Relaxed structures from a DFT study of a Si vacancy near the interface of SiO2 on Si(001) (model 3)

They can include metastable forms and reference structures, such as a clean host or a free molecule. Learned potentials proposed many of the starting structures, and made any amorphous part.

A periodic cell (H6O69Si132, charge -1, net moment 1 μB), relaxed in r2SCAN:
207
Lattice="10.8886 0 0 0 10.8886 0 0.5359 0.1607 30.0152" pbc="T T T"
O 2.85 8.143 0.187
O 8.354 2.649 0.285
Si 4.426 4.081 0.667
Si 1.695 7.054 0.66
Si 3.964 9.268 0.676
Si 1.311 1.254 0.763
Si 7.276 1.516 0.824
Si 7.49 7.334 0.809
Si 9.172 9.063 0.788
Si 9.469 3.712 0.889
Si 2.858 5.372 1.911
Si 8.369 5.476 2.009
Si 0.121 8.164 2.011
Si 5.618 8.164 1.998
Si 2.848 10.877 2.01
Si 5.703 2.741 2.086
Si 8.327 10.794 2.156
Si 0.061 2.54 2.256
Si 4.274 6.721 3.334
Si 4.254 1.348 3.351
Si 1.503 4.048 3.367
Si 7.021 4.124 3.435
Si 9.748 6.75 3.432
Si 1.477 9.522 3.397
Si 6.888 9.505 3.484
Si 9.654 1.177 3.619
Si 2.88 2.697 4.713
Si 2.876 8.115 4.678
Si 8.323 2.707 4.809
Si 0.187 5.397 4.802
Si 5.649 5.445 4.8
Si 8.328 8.101 4.793
Si 5.561 10.894 4.792
Si 0.154 10.714 4.938
Si 1.522 1.329 6.102
Si 6.95 1.344 6.138
Si 4.261 4.048 6.073
Si 1.544 6.795 6.127
Si 4.204 9.485 6.086
Si 9.665 4.077 6.17
Si 7.054 6.744 6.235
Si 9.692 9.3 6.319
Si 0.157 2.691 7.447
Si 2.92 5.423 7.422
Si 5.587 2.716 7.463
Si 5.595 8.156 7.451
Si 8.32 10.846 7.484
Si 2.862 10.866 7.451
Si 8.498 5.473 7.706
Si 0.181 7.874 7.76
Si 1.423 4.185 8.74
Si 4.153 1.421 8.773
Si 9.655 1.366 8.83
Si 6.95 4.091 8.785
Si 4.221 6.821 8.824
Si 1.496 9.517 8.798
Si 6.879 9.569 8.825
Si 10.765 5.822 9.589
Si 2.792 2.81 10.134
Si 8.242 8.166 10.113
Si 5.507 0.1 10.153
Si 8.28 2.755 10.175
Si 5.592 5.45 10.152
Si 2.857 8.213 10.178
Si 11.018 10.878 10.158
Si 9.673 4.301 11.296
Si 1.362 6.789 11.314
Si 1.476 1.407 11.48
Si 6.86 1.435 11.531
Si 4.199 4.124 11.503
Si 6.923 6.843 11.509
Si 9.593 9.512 11.455
Si 4.176 9.634 11.517
Si 11.004 2.859 12.704
Si 2.804 5.511 12.77
Si 8.311 5.484 12.843
Si 10.94 8.105 12.762
Si 5.554 8.264 12.798
Si 8.196 10.879 12.785
Si 2.812 0.087 12.916
Si 5.522 2.811 12.954
Si 9.578 1.427 13.97
Si 1.522 4.105 14.147
Si 4.2 6.934 14.131
Si 1.385 9.476 14.07
Si 6.871 9.555 14.236
Si 6.944 4.205 14.28
Si 9.638 6.821 14.272
Si 4.171 1.441 14.352
Si 10.837 10.827 15.296
Si 8.337 2.721 15.48
Si 11.072 5.422 15.537
Si 2.765 8.223 15.48
Si 5.713 5.799 15.573
Si 8.24 8.208 15.611
Si 3 3.017 15.695
Si 5.549 10.93 15.652
O 1.028 0.891 16.09
Si 10.072 3.683 16.733
Si 4.189 4.661 16.804
Si 1.761 6.59 16.838
Si 9.375 9.799 16.835
Si 7.24 1.185 16.882
Si 3.968 9.655 16.87
Si 0.78 2.044 17.199
O 2.289 2.659 17.194
Si 6.867 7.155 17.208
O 2.995 5.649 17.38
O 8.322 10.942 17.397
H 3.069 10.59 17.604
O 4.987 4.035 18.086
H 9.684 4.066 18.105
O 6.734 2.027 18.195
O 1.047 7.216 18.165
O 10.011 9.056 18.166
Si 5.351 8.555 18.359
O 11.172 1.278 18.541
Si 6.277 3.437 18.839
O 7.522 4.487 18.882
O 9.51 6.502 18.9
Si 10.593 7.72 18.89
Si 7.942 6.058 19.095
O 5.976 9.83 19.222
O 4.773 7.528 19.525
Si 10.891 1.262 20.123
O 5.801 3.159 20.347
O 11.024 8.148 20.394
O 9.304 1.193 20.501
O 4.652 0.804 20.727
O 0.634 2.618 20.705
O 7.711 6.327 20.705
Si 5.639 10.415 20.698
O 0.673 10.791 20.721
O 3.23 2.958 21.02
Si 4.571 7.678 21.13
Si 4.703 2.352 21.205
O 1.583 4.971 21.422
Si 10.914 9.443 21.352
O 7.018 10.909 21.36
O 3.051 7.258 21.488
O 4.91 9.218 21.528
Si 8.579 0.25 21.614
Si 1.763 3.35 21.584
O 9.33 9.705 21.607
O 5.534 6.709 21.992
Si 7.024 6.111 22.163
Si 2.338 6.077 22.33
O 6.979 4.549 22.621
O 5.216 2.515 22.738
O 0.77 9.165 22.75
O 8.747 0.924 23.066
O 1.512 2.832 23.092
O 3.474 5.241 23.129
O 1.355 6.711 23.438
O 7.759 6.927 23.361
Si 6.207 3.485 23.581
H 1.972 3.24 23.833
Si 0.678 8.086 23.946
O 10.04 7.766 24.287
O 7.211 2.543 24.427
Si 8.091 1.186 24.511
O 5.342 4.332 24.659
Si 3.925 5.096 24.665
Si 8.608 7.202 24.714
O 7.182 10.787 24.946
O 1.402 8.669 25.248
O 2.755 4.183 25.332
O 4.059 6.548 25.345
O 9.32 1.424 25.534
O 8.779 5.81 25.544
O 7.947 8.34 25.67
O 5.435 8.809 25.758
Si 6.884 9.535 25.947
H 2.876 10.6 25.938
O 0.774 2.651 26.18
Si 4.543 7.631 26.451
Si 2.16 9.43 26.458
Si 2.052 3.53 26.638
Si 10.165 2.207 26.663
O 9.373 3.588 27
Si 8.996 5.171 27.022
O 3.235 8.359 27.073
O 3.145 2.579 27.35
O 5.313 4.113 27.436
O 6.947 10.15 27.449
O 1.643 4.739 27.616
O 5.398 6.798 27.555
O 1.082 9.925 27.558
O 5.396 1.404 27.783
O 7.612 5.345 27.829
O 10.204 5.984 27.759
O 10.349 1.155 27.887
Si 4.591 2.782 28.044
Si 6.032 5.411 28.122
Si 6.175 0.186 28.538
Si 0.603 5.469 28.617
Si 11.034 10.743 28.599
O 9.937 9.722 29.224
O 1.413 6.661 29.345
O 5.124 10.137 29.339
H 7.73 7.264 29.39
O 7.242 0.875 29.527
O 4.433 3.087 29.623
O 10.949 4.37 29.66
O 5.782 5.321 29.725
H 2.373 2.392 29.821
O 1 0.332 29.875

A periodic cell (H6O69Si132, charge -1, net moment 1 μB), relaxed in r2SCAN:
207
Lattice="10.8886 0 0 0 10.8886 0 0.5359 0.1607 30.0152" pbc="T T T"
O 2.879 8.147 0.194
O 8.365 2.662 0.286
Si 4.436 4.079 0.65
Si 1.705 7.069 0.648
Si 3.99 9.278 0.687
Si 1.329 1.253 0.764
Si 7.294 1.52 0.821
Si 7.513 7.339 0.798
Si 9.192 9.069 0.785
Si 9.484 3.711 0.909
Si 2.848 5.367 1.868
Si 8.38 5.485 2.014
Si 0.138 8.179 2.012
Si 5.662 8.178 2.006
Si 2.861 10.881 2.019
Si 5.709 2.739 2.073
Si 8.343 10.796 2.16
Si 0.061 2.498 2.271
Si 1.516 4.03 3.331
Si 4.264 6.723 3.261
Si 4.274 1.35 3.354
Si 7.028 4.115 3.42
Si 9.747 6.779 3.434
Si 1.478 9.541 3.412
Si 6.951 9.502 3.524
Si 9.677 1.12 3.66
Si 2.907 8.126 4.638
Si 2.883 2.701 4.704
Si 0.2 5.4 4.746
Si 5.586 5.435 4.717
Si 8.334 2.682 4.791
Si 5.584 10.894 4.793
Si 8.441 8.156 4.89
Si 0.159 10.646 5.037
Si 1.584 6.779 6.015
Si 6.994 1.315 6.147
Si 1.515 1.357 6.094
Si 4.251 4.057 6.065
Si 9.685 4.076 6.109
Si 6.924 6.805 6.072
Si 4.179 9.526 6.079
Si 9.946 9.135 6.665
Si 2.893 5.452 7.428
Si 8.278 5.452 7.42
Si 5.566 8.194 7.428
Si 0.143 2.716 7.456
Si 5.608 2.715 7.458
Si 8.389 10.804 7.514
Si 2.834 10.896 7.463
Si 9.618 7.064 8.464
Si 1.263 9.529 8.537
Si 4.176 1.42 8.768
Si 9.64 1.4 8.848
Si 1.474 4.142 8.768
Si 6.922 4.124 8.798
Si 4.184 6.866 8.801
Si 6.866 9.593 8.823
Si 10.966 5.632 9.941
Si 2.709 8.277 10.014
Si 5.503 0.101 10.145
Si 2.836 2.787 10.138
Si 5.565 5.501 10.145
Si 8.265 8.184 10.055
Si 11.037 10.901 10.117
Si 8.268 2.788 10.175
Si 9.666 4.23 11.415
Si 1.456 6.847 11.413
Si 9.605 9.541 11.424
Si 4.105 9.624 11.434
Si 1.488 1.402 11.476
Si 6.856 1.444 11.524
Si 4.216 4.135 11.503
Si 6.939 6.863 11.487
Si 5.528 8.278 12.737
Si 11.028 2.812 12.76
Si 2.861 5.52 12.814
Si 10.93 8.138 12.77
Si 8.203 10.883 12.766
Si 2.818 0.084 12.902
Si 8.301 5.509 12.864
Si 5.533 2.818 12.955
Si 9.58 1.395 13.995
Si 4.244 6.949 14.143
Si 1.395 9.487 14.078
Si 1.533 4.117 14.163
Si 6.847 9.569 14.198
Si 4.171 1.447 14.345
Si 6.948 4.209 14.291
Si 9.637 6.844 14.28
Si 10.849 10.815 15.323
Si 8.347 2.722 15.484
Si 11.072 5.438 15.541
Si 2.783 8.228 15.475
Si 5.732 5.806 15.593
Si 8.222 8.234 15.594
Si 5.553 10.94 15.642
Si 3.011 3.023 15.703
O 1.034 0.905 16.09
Si 10.079 3.692 16.734
Si 4.192 4.671 16.811
Si 1.767 6.604 16.835
Si 9.369 9.803 16.843
Si 7.24 1.193 16.882
Si 3.979 9.662 16.867
Si 0.788 2.055 17.203
O 2.3 2.664 17.202
Si 6.884 7.164 17.215
O 2.994 5.655 17.381
O 8.323 10.953 17.402
H 3.079 10.594 17.604
O 4.986 4.049 18.097
H 9.684 4.071 18.104
O 6.725 2.033 18.192
O 1.052 7.241 18.156
O 9.977 9.041 18.175
Si 5.359 8.556 18.358
O 11.173 1.285 18.539
Si 6.277 3.443 18.844
O 7.524 4.489 18.884
O 9.529 6.484 18.91
Si 10.594 7.718 18.893
Si 7.956 6.057 19.099
O 5.984 9.83 19.222
O 4.779 7.529 19.522
Si 10.896 1.262 20.122
O 5.804 3.161 20.352
O 11.029 8.148 20.394
O 9.309 1.189 20.499
O 4.666 0.801 20.731
O 0.638 2.615 20.709
O 7.721 6.329 20.707
Si 5.649 10.41 20.701
O 0.682 10.79 20.713
O 3.235 2.944 21.03
Si 4.578 7.674 21.128
Si 4.712 2.348 21.212
O 1.596 4.968 21.406
Si 10.927 9.444 21.352
O 7.029 10.896 21.365
O 3.057 7.258 21.485
O 4.918 9.214 21.528
Si 8.588 0.249 21.618
Si 1.768 3.349 21.586
O 9.347 9.708 21.619
O 5.539 6.702 21.988
Si 7.031 6.108 22.164
Si 2.343 6.073 22.321
O 6.989 4.545 22.62
O 5.229 2.509 22.742
O 0.794 9.167 22.745
O 8.753 0.935 23.064
O 1.508 2.846 23.097
O 3.475 5.238 23.125
O 1.35 6.702 23.422
O 7.759 6.925 23.366
Si 6.216 3.484 23.584
H 1.964 3.257 23.838
Si 0.686 8.082 23.935
O 10.042 7.778 24.265
O 7.22 2.546 24.436
Si 8.104 1.19 24.514
O 5.347 4.335 24.654
Si 3.932 5.103 24.66
Si 8.62 7.203 24.711
O 7.199 10.788 24.948
O 1.414 8.644 25.243
O 2.761 4.2 25.339
O 4.072 6.559 25.329
O 9.337 1.424 25.533
O 8.809 5.813 25.539
O 7.962 8.338 25.671
O 5.451 8.814 25.755
Si 6.901 9.534 25.948
H 2.878 10.592 25.909
O 0.788 2.659 26.177
Si 4.556 7.635 26.443
Si 2.169 9.425 26.442
Si 2.067 3.532 26.643
Si 10.181 2.21 26.661
O 9.383 3.587 26.997
Si 9.013 5.17 27.018
O 3.25 8.364 27.066
O 3.165 2.573 27.335
O 5.331 4.109 27.422
O 5.407 6.794 27.544
O 1.085 9.923 27.534
O 6.965 10.144 27.452
O 1.662 4.726 27.641
O 5.42 1.4 27.772
O 7.625 5.351 27.815
O 10.221 5.973 27.765
O 10.37 1.162 27.886
Si 4.612 2.776 28.029
Si 6.045 5.41 28.11
Si 6.197 0.188 28.538
Si 0.619 5.47 28.63
Si 11.058 10.746 28.589
O 9.96 9.736 29.225
O 1.418 6.686 29.329
O 5.144 10.149 29.347
H 7.741 7.269 29.381
O 7.269 0.879 29.52
O 4.452 3.079 29.608
O 10.976 4.385 29.694
O 5.797 5.318 29.712
O 1.056 0.328 29.844
H 2.383 2.423 29.85

A periodic cell (H6O69Si132, charge -1, net moment 1 μB), relaxed in r2SCAN:
207
Lattice="10.8886 0 0 0 10.8886 0 0.5359 0.1607 30.0152" pbc="T T T"
O 2.773 8.22 0.16
O 8.279 2.749 0.252
Si 1.615 7.133 0.631
Si 3.896 9.344 0.634
Si 4.36 4.139 0.691
Si 1.257 1.355 0.773
Si 7.217 1.607 0.807
Si 7.453 7.436 0.807
Si 9.13 9.181 0.828
Si 9.395 3.811 0.86
Si 2.735 5.431 1.895
Si 5.548 8.241 1.947
Si 2.81 0.077 1.984
Si 8.311 5.564 2.008
Si 0.072 8.242 2.018
Si 5.664 2.82 2.108
Si 8.275 0.056 2.185
Si 10.867 2.656 2.237
Si 4.179 6.794 3.254
Si 4.193 1.43 3.352
Si 1.375 4.139 3.424
Si 9.707 6.813 3.433
Si 1.43 9.625 3.368
Si 6.802 9.605 3.416
Si 6.981 4.208 3.46
Si 9.562 1.412 3.667
Si 2.834 8.19 4.629
Si 2.807 2.778 4.716
Si 5.51 5.502 4.723
Si 8.254 8.201 4.695
Si 5.509 0.078 4.775
Si 0.105 10.902 4.839
Si 10.904 5.449 4.928
Si 8.284 2.949 4.999
Si 6.862 6.877 6.029
Si 6.899 1.411 6.12
Si 1.423 1.457 6.118
Si 4.207 4.09 6.089
Si 1.531 6.835 6.052
Si 9.633 9.498 6.118
Si 4.132 9.565 6.054
Si 9.401 4.455 6.662
Si 2.859 5.454 7.438
Si 0.153 8.135 7.427
Si 5.525 8.204 7.416
Si 2.788 10.925 7.442
Si 8.286 10.9 7.442
Si 5.563 2.74 7.48
Si 10.937 2.811 7.527
Si 9.717 6.513 8.472
Si 7.149 4.086 8.551
Si 4.22 1.33 8.77
Si 9.665 1.324 8.845
Si 1.558 4.04 8.824
Si 4.257 6.779 8.799
Si 1.494 9.497 8.784
Si 6.944 9.492 8.773
Si 8.342 7.951 9.908
Si 5.722 5.364 10.014
Si 8.269 2.707 10.131
Si 11.045 5.395 10.094
Si 2.868 8.141 10.144
Si 5.578 10.874 10.125
Si 2.915 2.671 10.161
Si 11.034 10.82 10.16
Si 4.327 4.054 11.447
Si 7.003 6.743 11.43
Si 9.628 9.356 11.362
Si 1.535 1.306 11.492
Si 6.903 1.349 11.507
Si 9.692 4.042 11.478
Si 1.519 6.728 11.473
Si 4.215 9.54 11.491
Si 5.622 8.155 12.741
Si 8.243 10.743 12.714
Si 11.072 2.669 12.813
Si 2.957 5.397 12.813
Si 10.973 8.036 12.78
Si 5.588 2.729 12.939
Si 8.346 5.405 12.859
Si 2.872 10.878 12.917
Si 9.622 1.231 13.99
Si 4.315 6.836 14.145
Si 1.444 9.386 14.083
Si 1.599 4.011 14.168
Si 6.915 9.463 14.196
Si 4.224 1.371 14.341
Si 6.995 4.113 14.292
Si 9.679 6.741 14.283
Si 10.899 10.698 15.347
Si 8.399 2.605 15.454
Si 11.132 5.345 15.534
Si 2.838 8.118 15.463
Si 5.789 5.709 15.614
Si 8.274 8.137 15.607
Si 5.612 10.853 15.619
Si 3.066 2.931 15.719
O 1.065 0.82 16.096
Si 10.121 3.597 16.708
Si 4.237 4.586 16.831
Si 1.809 6.517 16.85
Si 4.022 9.586 16.828
Si 7.289 1.109 16.878
Si 9.412 9.708 16.861
Si 0.829 1.972 17.207
O 2.346 2.566 17.211
Si 6.918 7.093 17.233
O 3.032 5.566 17.397
O 8.365 10.865 17.407
H 3.112 10.524 17.545
O 5.029 3.974 18.122
H 9.685 3.986 18.063
O 6.778 1.968 18.178
O 1.087 7.164 18.166
O 10.005 8.956 18.202
Si 5.376 8.507 18.351
O 11.211 1.218 18.551
Si 6.329 3.368 18.853
O 7.569 4.423 18.907
O 9.572 6.399 18.937
Si 10.632 7.638 18.917
Si 7.991 5.994 19.113
O 5.978 9.791 19.218
O 4.747 7.5 19.505
Si 10.921 1.21 20.133
O 5.865 3.071 20.36
O 11.055 8.087 20.418
O 9.329 1.15 20.496
O 0.67 2.562 20.72
O 7.729 6.302 20.711
Si 5.645 10.373 20.698
O 0.693 10.735 20.732
O 4.656 0.76 20.75
O 3.267 2.948 20.99
Si 4.551 7.642 21.11
Si 4.726 2.315 21.21
O 7.03 10.866 21.35
O 1.59 4.929 21.441
Si 10.924 9.393 21.363
O 3.03 7.233 21.483
O 4.913 9.174 21.521
Si 8.591 0.212 21.607
Si 1.802 3.31 21.584
O 9.339 9.664 21.601
O 5.511 6.656 21.948
Si 7.009 6.097 22.154
Si 2.331 6.053 22.34
O 6.976 4.54 22.622
O 5.208 2.505 22.749
O 0.754 9.13 22.778
O 8.752 0.903 23.053
O 1.591 2.775 23.092
O 3.48 5.241 23.142
O 7.692 6.95 23.357
O 1.346 6.682 23.45
Si 6.2 3.482 23.585
H 2.024 3.21 23.834
Si 0.642 8.042 23.964
O 10 7.7 24.269
O 7.221 2.548 24.414
Si 8.097 1.191 24.495
O 5.341 4.329 24.668
Si 3.93 5.107 24.68
Si 8.548 7.205 24.71
O 7.176 10.804 24.933
O 1.32 8.62 25.294
O 2.753 4.208 25.35
O 4.069 6.564 25.35
O 9.325 1.441 25.516
O 8.659 5.811 25.542
O 7.929 8.369 25.665
O 5.415 8.846 25.755
Si 6.866 9.566 25.944
H 2.787 10.594 25.878
O 0.739 2.721 26.183
Si 4.526 7.668 26.45
Si 2.102 9.433 26.455
Si 10.136 2.248 26.654
Si 2.019 3.588 26.654
O 9.312 3.611 26.99
Si 8.926 5.191 27.019
O 3.209 8.389 27.06
O 3.09 2.632 27.394
O 6.919 10.205 27.439
O 5.245 4.182 27.455
O 1.609 4.815 27.611
O 5.384 6.86 27.569
O 1.05 9.954 27.572
O 10.15 6.031 27.699
O 5.367 1.472 27.761
O 10.326 1.202 27.879
O 7.568 5.362 27.873
Si 4.55 2.835 28.061
Si 5.985 5.465 28.15
Si 6.134 0.247 28.518
Si 0.543 5.549 28.583
Si 11.015 10.802 28.604
O 1.324 6.761 29.311
O 9.91 9.81 29.258
O 5.061 10.2 29.293
H 7.742 7.355 29.379
O 7.185 0.931 29.529
O 4.424 3.115 29.648
O 10.877 4.462 29.63
O 5.707 5.39 29.749
O 0.999 0.419 29.855
H 2.307 2.526 29.857

A periodic cell (H6O69Si132), relaxed in r2SCAN:
207
Lattice="10.8886 0 0 0 10.8886 0 0.5359 0.1607 30.0152" pbc="T T T"
O 2.813 8.181 0.19
O 8.327 2.682 0.288
Si 4.403 4.113 0.669
Si 1.667 7.084 0.655
Si 3.932 9.301 0.671
Si 1.275 1.281 0.752
Si 7.25 1.546 0.815
Si 7.425 7.377 0.823
Si 9.13 9.092 0.781
Si 9.434 3.765 0.865
Si 2.846 5.417 1.928
Si 2.817 0.019 2.002
Si 8.32 5.516 1.998
Si 0.082 8.186 2.001
Si 5.553 8.204 2.029
Si 5.676 2.768 2.085
Si 8.298 10.829 2.149
Si 0.046 2.624 2.224
Si 4.22 1.382 3.345
Si 1.484 4.104 3.379
Si 6.978 4.172 3.43
Si 4.215 6.765 3.402
Si 9.706 6.782 3.422
Si 1.449 9.541 3.382
Si 6.844 9.548 3.474
Si 9.629 1.264 3.562
Si 2.865 2.745 4.714
Si 5.513 0.033 4.788
Si 8.281 2.749 4.783
Si 0.141 5.442 4.812
Si 5.636 5.481 4.838
Si 2.762 8.134 4.768
Si 8.291 8.15 4.768
Si 0.15 10.827 4.843
Si 1.533 1.343 6.085
Si 6.872 1.429 6.103
Si 4.189 4.128 6.101
Si 4.184 9.489 6.094
Si 9.678 4.057 6.153
Si 9.615 9.518 6.169
Si 7.085 6.78 6.265
Si 1.329 6.856 6.271
Si 8.255 0.073 7.425
Si 0.161 2.663 7.441
Si 5.537 2.77 7.461
Si 2.819 5.483 7.472
Si 5.598 8.167 7.462
Si 2.85 10.865 7.451
Si 8.536 5.399 7.721
Si 10.732 8.197 7.768
Si 4.198 1.37 8.771
Si 9.648 1.364 8.83
Si 1.47 4.064 8.776
Si 6.955 4.069 8.816
Si 4.217 6.823 8.826
Si 1.447 9.555 8.815
Si 6.955 9.566 8.778
Si 8.595 8.199 9.825
Si 10.767 5.381 9.902
Si 5.635 5.476 10.147
Si 5.543 10.913 10.148
Si 2.881 2.749 10.162
Si 8.252 2.686 10.201
Si 2.8 8.174 10.151
Si 11.048 10.936 10.194
Si 1.335 6.738 11.334
Si 7.141 6.861 11.328
Si 9.648 9.524 11.441
Si 1.549 1.389 11.52
Si 6.844 1.375 11.549
Si 4.256 4.121 11.5
Si 9.648 4.069 11.493
Si 4.185 9.56 11.491
Si 5.672 8.211 12.687
Si 11.07 2.733 12.832
Si 2.832 5.467 12.769
Si 10.948 8.087 12.77
Si 8.209 10.831 12.779
Si 8.329 5.473 12.85
Si 2.865 10.918 12.925
Si 5.544 2.788 12.966
Si 9.603 1.318 14.02
Si 4.297 6.891 14.065
Si 1.435 9.422 14.076
Si 1.565 4.082 14.188
Si 6.891 9.507 14.217
Si 6.969 4.181 14.286
Si 9.66 6.796 14.285
Si 4.199 1.411 14.359
Si 10.886 10.745 15.341
Si 2.851 8.165 15.436
Si 8.375 2.688 15.476
Si 11.099 5.403 15.553
Si 5.745 5.769 15.58
Si 8.258 8.184 15.614
Si 5.587 10.896 15.638
Si 3.044 2.981 15.726
O 1.06 0.865 16.083
Si 10.109 3.649 16.736
Si 4.219 4.64 16.823
Si 1.8 6.573 16.834
Si 4.005 9.618 16.843
Si 7.267 1.163 16.88
Si 9.398 9.761 16.864
Si 0.812 2.005 17.209
O 2.324 2.614 17.211
Si 6.899 7.128 17.221
O 3.014 5.616 17.389
O 8.355 10.926 17.39
H 3.074 10.546 17.544
O 5.032 4.036 18.099
H 9.702 4.025 18.102
O 1.079 7.245 18.134
O 6.75 2.007 18.181
O 9.99 9.017 18.204
Si 5.372 8.537 18.359
O 11.188 1.237 18.537
Si 6.316 3.417 18.85
O 7.569 4.457 18.884
O 9.562 6.455 18.909
Si 10.625 7.693 18.907
Si 7.988 6.027 19.105
O 5.984 9.822 19.21
O 4.77 7.518 19.512
Si 10.918 1.238 20.128
O 5.842 3.134 20.353
O 11.061 8.122 20.406
O 9.33 1.176 20.504
O 4.671 0.797 20.726
O 0.67 2.599 20.685
O 7.731 6.316 20.701
Si 5.653 10.404 20.694
O 0.7 10.767 20.724
O 3.26 2.965 21
Si 4.57 7.668 21.121
Si 4.724 2.345 21.206
O 7.039 10.887 21.346
O 1.593 4.961 21.425
Si 10.937 9.423 21.362
O 3.05 7.252 21.481
O 4.917 9.208 21.513
Si 8.598 0.231 21.613
Si 1.79 3.34 21.573
O 9.352 9.687 21.601
O 5.538 6.697 21.967
Si 7.029 6.11 22.158
Si 2.344 6.072 22.333
O 6.983 4.551 22.622
O 5.225 2.513 22.74
O 0.779 9.153 22.768
O 8.755 0.908 23.065
O 1.548 2.807 23.076
O 3.488 5.244 23.127
O 1.368 6.705 23.448
O 7.747 6.944 23.352
Si 6.212 3.488 23.584
H 1.991 3.223 23.822
Si 0.675 8.072 23.961
O 10.036 7.74 24.284
O 7.225 2.55 24.421
Si 8.096 1.188 24.506
O 5.345 4.33 24.665
Si 3.931 5.101 24.665
Si 8.592 7.208 24.71
O 7.177 10.799 24.945
O 2.753 4.194 25.328
O 4.064 6.552 25.349
O 1.372 8.655 25.28
O 9.321 1.429 25.534
O 8.731 5.812 25.54
O 7.944 8.355 25.665
O 5.429 8.821 25.759
Si 6.878 9.547 25.943
H 2.845 10.603 25.934
O 0.762 2.674 26.18
Si 4.539 7.642 26.451
Si 2.143 9.433 26.47
Si 2.041 3.552 26.632
Si 10.156 2.223 26.66
O 9.36 3.603 27.003
Si 8.978 5.184 27.015
O 3.231 8.369 27.078
O 3.129 2.604 27.356
O 6.932 10.169 27.447
O 5.309 4.13 27.451
O 1.636 4.763 27.612
O 5.396 6.817 27.563
O 1.085 9.936 27.593
O 10.195 6.016 27.724
O 5.371 1.425 27.8
O 10.343 1.173 27.889
O 7.612 5.361 27.857
Si 4.572 2.806 28.052
Si 6.027 5.432 28.13
Si 6.16 0.204 28.533
Si 0.586 5.503 28.59
Si 11.01 10.757 28.604
O 9.902 9.736 29.219
O 1.397 6.683 29.342
O 5.118 10.151 29.345
H 7.651 7.313 29.407
O 7.223 0.897 29.526
O 4.397 3.122 29.634
O 10.904 4.418 29.636
O 5.766 5.348 29.736
H 2.349 2.377 29.778
O 0.934 0.345 29.916
